Relaxed structures from a DFT study of MoOCl2 adsorbed on Mo(110)

They can include metastable forms and reference structures, such as a clean host or a free molecule. Learned potentials proposed many of the starting structures, and made any amorphous part.

A slab (Cl2Mo65O), relaxed in rev-vdW-DF2 with the first 32 atoms held:
68
Lattice="10.9074 0 0 -3.6358 10.2836 0 0 0 25" pbc="T T F"
Mo 0 0 6
Mo 2.727 0 6
Mo 5.454 0 6
Mo 8.181 0 6
Mo -0.909 2.571 6
Mo 1.818 2.571 6
Mo 4.545 2.571 6
Mo 7.272 2.571 6
Mo -1.818 5.142 6
Mo 0.909 5.142 6
Mo 3.636 5.142 6
Mo 6.363 5.142 6
Mo -2.727 7.713 6
Mo 0 7.713 6
Mo 2.727 7.713 6
Mo 5.454 7.713 6
Mo 0.909 1.285 8.226
Mo 3.636 1.285 8.226
Mo 6.363 1.285 8.226
Mo 9.089 1.285 8.226
Mo 0 3.856 8.226
Mo 2.727 3.856 8.226
Mo 5.454 3.856 8.226
Mo 8.181 3.856 8.226
Mo -0.909 6.427 8.226
Mo 1.818 6.427 8.226
Mo 4.545 6.427 8.226
Mo 7.272 6.427 8.226
Mo -1.818 8.998 8.226
Mo 0.909 8.998 8.226
Mo 3.636 8.998 8.226
Mo 6.363 8.998 8.226
Mo 5.454 0.021 10.441
Mo 9.985 2.529 10.432
Mo 9.075 5.13 10.44
Mo 2.744 7.741 10.449
Mo 1.805 2.566 10.478
Mo 4.534 2.585 10.468
Mo 7.261 2.573 10.462
Mo 6.364 5.146 10.453
Mo 0.911 5.154 10.477
Mo 3.636 5.159 10.463
Mo -2.709 7.702 10.475
Mo 0.016 7.707 10.481
Mo 5.468 7.712 10.464
Mo -3.619 10.263 10.451
Mo -0.909 10.28 10.468
Mo 4.548 10.281 10.469
Mo 3.728 1.202 12.595
Mo 6.372 1.286 12.609
Mo 9.085 1.27 12.557
Mo -0.128 3.829 12.572
Mo 5.414 3.845 12.606
Mo 8.144 3.871 12.607
Mo 4.587 6.42 12.62
Mo 7.315 6.431 12.601
Mo 0.889 9.026 12.642
Mo 3.665 8.994 12.568
Mo 6.388 9.01 12.614
Mo -1.877 9.078 12.608
Mo 0.965 1.302 12.699
Mo 2.732 3.837 12.712
Mo -0.873 6.404 12.722
Mo 1.927 6.451 12.675
O 1.232 2.961 13.961
Mo 0.978 4.975 14.487
Cl 0.494 7.446 14.669
Cl 1.118 4.737 16.788

A slab (Cl2Mo65O), relaxed in rev-vdW-DF2 with the first 32 atoms held:
68
Lattice="10.9074 0 0 -3.6358 10.2836 0 0 0 25" pbc="T T F"
Mo 0 0 6
Mo 2.727 0 6
Mo 5.454 0 6
Mo 8.181 0 6
Mo -0.909 2.571 6
Mo 1.818 2.571 6
Mo 4.545 2.571 6
Mo 7.272 2.571 6
Mo -1.818 5.142 6
Mo 0.909 5.142 6
Mo 3.636 5.142 6
Mo 6.363 5.142 6
Mo -2.727 7.713 6
Mo 0 7.713 6
Mo 2.727 7.713 6
Mo 5.454 7.713 6
Mo 0.909 1.285 8.226
Mo 3.636 1.285 8.226
Mo 6.363 1.285 8.226
Mo 9.089 1.285 8.226
Mo 0 3.856 8.226
Mo 2.727 3.856 8.226
Mo 5.454 3.856 8.226
Mo 8.181 3.856 8.226
Mo -0.909 6.427 8.226
Mo 1.818 6.427 8.226
Mo 4.545 6.427 8.226
Mo 7.272 6.427 8.226
Mo -1.818 8.998 8.226
Mo 0.909 8.998 8.226
Mo 3.636 8.998 8.226
Mo 6.363 8.998 8.226
Mo 5.455 0.007 10.448
Mo 5.443 7.671 10.423
Mo 4.534 10.28 10.448
Mo 2.728 0.006 10.482
Mo 10.899 0.005 10.458
Mo -0.901 2.562 10.482
Mo 1.845 2.588 10.45
Mo 4.544 2.576 10.478
Mo 7.282 2.563 10.462
Mo 0.912 5.136 10.46
Mo 6.379 5.128 10.459
Mo 9.082 5.134 10.472
Mo 3.635 5.156 10.453
Mo 0.001 7.721 10.461
Mo 2.72 7.718 10.462
Mo 8.168 7.708 10.489
Mo 3.72 1.235 12.639
Mo 6.37 1.293 12.598
Mo -0.036 3.873 12.604
Mo 2.676 3.876 12.617
Mo 5.498 3.887 12.581
Mo 8.168 3.926 12.616
Mo -0.815 6.381 12.591
Mo 1.829 6.402 12.622
Mo 4.545 6.419 12.556
Mo 0.864 8.996 12.624
Mo 3.586 8.998 12.59
Mo 6.252 9.007 12.578
Mo 0.89 1.237 12.684
Mo 9.056 1.325 12.747
Mo 7.319 6.481 12.7
Mo -1.745 8.904 12.715
O 7.631 8.239 14
Mo 7.065 10.198 14.482
Cl 2.556 2.285 14.57
Cl 9.174 1.542 15.308

A slab (Cl2Mo65O), relaxed in rev-vdW-DF2 with the first 32 atoms held:
68
Lattice="10.9074 0 0 -3.6358 10.2836 0 0 0 25" pbc="T T F"
Mo 0 0 6
Mo 2.727 0 6
Mo 5.454 0 6
Mo 8.181 0 6
Mo -0.909 2.571 6
Mo 1.818 2.571 6
Mo 4.545 2.571 6
Mo 7.272 2.571 6
Mo -1.818 5.142 6
Mo 0.909 5.142 6
Mo 3.636 5.142 6
Mo 6.363 5.142 6
Mo -2.727 7.713 6
Mo 0 7.713 6
Mo 2.727 7.713 6
Mo 5.454 7.713 6
Mo 0.909 1.285 8.226
Mo 3.636 1.285 8.226
Mo 6.363 1.285 8.226
Mo 9.089 1.285 8.226
Mo 0 3.856 8.226
Mo 2.727 3.856 8.226
Mo 5.454 3.856 8.226
Mo 8.181 3.856 8.226
Mo -0.909 6.427 8.226
Mo 1.818 6.427 8.226
Mo 4.545 6.427 8.226
Mo 7.272 6.427 8.226
Mo -1.818 8.998 8.226
Mo 0.909 8.998 8.226
Mo 3.636 8.998 8.226
Mo 6.363 8.998 8.226
Mo 6.35 5.102 10.423
Mo 2.747 0.025 10.453
Mo 5.462 0.003 10.462
Mo 1.825 2.564 10.473
Mo 4.565 2.573 10.45
Mo 7.289 2.555 10.454
Mo 9.991 2.564 10.462
Mo 0.905 5.144 10.454
Mo 3.629 5.144 10.464
Mo 9.074 5.138 10.48
Mo -2.727 7.717 10.465
Mo -0.002 7.718 10.474
Mo 2.726 7.721 10.452
Mo 5.441 7.705 10.451
Mo -3.621 10.274 10.495
Mo 4.562 10.277 10.47
Mo 3.696 1.234 12.611
Mo 0.857 1.339 12.629
Mo 6.37 1.293 12.606
Mo 9.077 1.35 12.613
Mo 0.093 3.812 12.598
Mo 5.458 3.846 12.552
Mo 2.739 3.871 12.591
Mo 1.781 6.413 12.621
Mo 4.507 6.424 12.597
Mo 7.163 6.426 12.582
Mo 0.975 8.935 12.61
Mo 3.648 8.999 12.599
Mo 8.241 3.894 12.684
Mo -0.838 6.36 12.713
Mo -1.791 8.945 12.714
Mo 6.327 9.025 12.75
O 8.55 5.641 13.996
Cl 2.226 0.545 14.536
Mo 8.006 7.589 14.492
Cl 6.47 9.211 15.301

A slab (Cl2Mo65O), relaxed in rev-vdW-DF2 with the first 32 atoms held:
68
Lattice="10.9074 0 0 -3.6358 10.2836 0 0 0 25" pbc="T T F"
Mo 0 0 6
Mo 2.727 0 6
Mo 5.454 0 6
Mo 8.181 0 6
Mo -0.909 2.571 6
Mo 1.818 2.571 6
Mo 4.545 2.571 6
Mo 7.272 2.571 6
Mo -1.818 5.142 6
Mo 0.909 5.142 6
Mo 3.636 5.142 6
Mo 6.363 5.142 6
Mo -2.727 7.713 6
Mo 0 7.713 6
Mo 2.727 7.713 6
Mo 5.454 7.713 6
Mo 0.909 1.285 8.226
Mo 3.636 1.285 8.226
Mo 6.363 1.285 8.226
Mo 9.089 1.285 8.226
Mo 0 3.856 8.226
Mo 2.727 3.856 8.226
Mo 5.454 3.856 8.226
Mo 8.181 3.856 8.226
Mo -0.909 6.427 8.226
Mo 1.818 6.427 8.226
Mo 4.545 6.427 8.226
Mo 7.272 6.427 8.226
Mo -1.818 8.998 8.226
Mo 0.909 8.998 8.226
Mo 3.636 8.998 8.226
Mo 6.363 8.998 8.226
Mo 4.529 2.544 10.426
Mo -2.699 7.731 10.425
Mo 5.46 0 10.474
Mo 10.896 0.006 10.465
Mo 1.819 2.574 10.457
Mo 7.272 2.572 10.475
Mo 9.989 2.575 10.475
Mo 0.909 5.148 10.472
Mo 3.643 5.136 10.484
Mo 6.369 5.144 10.462
Mo -1.813 5.164 10.47
Mo 0.024 7.71 10.454
Mo 2.737 7.702 10.476
Mo 5.444 7.721 10.452
Mo -0.909 10.281 10.47
Mo 4.541 10.28 10.459
Mo 0.922 1.274 12.62
Mo 3.649 1.298 12.58
Mo 6.366 1.284 12.602
Mo 9.105 1.264 12.623
Mo 0.066 3.777 12.59
Mo 2.738 3.838 12.613
Mo 5.448 3.861 12.61
Mo 1.737 6.406 12.61
Mo 7.194 6.53 12.587
Mo -1.802 8.995 12.553
Mo 0.895 8.96 12.608
Mo 3.64 8.97 12.603
Mo 6.34 9.021 12.611
Mo -0.939 6.36 12.689
Mo 8.266 3.761 12.761
Mo 4.485 6.446 12.761
O 8.46 5.541 13.937
Mo 6.453 5.176 14.504
Cl 7.699 3.071 15.193
Cl 4.472 6.177 15.318

A slab (Cl2Mo65O), relaxed in rev-vdW-DF2 with the first 32 atoms held:
68
Lattice="10.9074 0 0 -3.6358 10.2836 0 0 0 25" pbc="T T F"
Mo 0 0 6
Mo 2.727 0 6
Mo 5.454 0 6
Mo 8.181 0 6
Mo -0.909 2.571 6
Mo 1.818 2.571 6
Mo 4.545 2.571 6
Mo 7.272 2.571 6
Mo -1.818 5.142 6
Mo 0.909 5.142 6
Mo 3.636 5.142 6
Mo 6.363 5.142 6
Mo -2.727 7.713 6
Mo 0 7.713 6
Mo 2.727 7.713 6
Mo 5.454 7.713 6
Mo 0.909 1.285 8.226
Mo 3.636 1.285 8.226
Mo 6.363 1.285 8.226
Mo 9.089 1.285 8.226
Mo 0 3.856 8.226
Mo 2.727 3.856 8.226
Mo 5.454 3.856 8.226
Mo 8.181 3.856 8.226
Mo -0.909 6.427 8.226
Mo 1.818 6.427 8.226
Mo 4.545 6.427 8.226
Mo 7.272 6.427 8.226
Mo -1.818 8.998 8.226
Mo 0.909 8.998 8.226
Mo 3.636 8.998 8.226
Mo 6.363 8.998 8.226
Mo 0.931 5.152 10.444
Mo 4.543 10.252 10.437
Mo 2.726 0.001 10.451
Mo 5.45 0.003 10.456
Mo 1.809 2.578 10.48
Mo 4.544 2.579 10.456
Mo 7.28 2.558 10.46
Mo 9.988 2.585 10.489
Mo -1.801 5.145 10.464
Mo 3.647 5.142 10.453
Mo 6.377 5.134 10.465
Mo -0.003 7.712 10.463
Mo 2.726 7.71 10.471
Mo 5.457 7.698 10.451
Mo 8.168 7.718 10.465
Mo 7.254 10.282 10.474
Mo 9.009 1.244 12.649
Mo 1.006 1.274 12.621
Mo 3.683 1.251 12.593
Mo 6.346 1.273 12.591
Mo 2.753 3.854 12.62
Mo 5.409 3.862 12.599
Mo -0.9 6.436 12.599
Mo 1.818 6.433 12.582
Mo 4.547 6.431 12.601
Mo 7.253 6.483 12.599
Mo -1.797 9.029 12.596
Mo 0.898 8.998 12.616
Mo 3.623 8.978 12.559
Mo -0.022 3.921 12.686
Mo 8.109 3.907 12.744
Mo 6.407 8.998 12.67
Mo 9.556 2.772 14.603
Cl 1.195 2.863 14.752
O 8.101 3.841 14.824
Cl 9.861 0.215 14.884
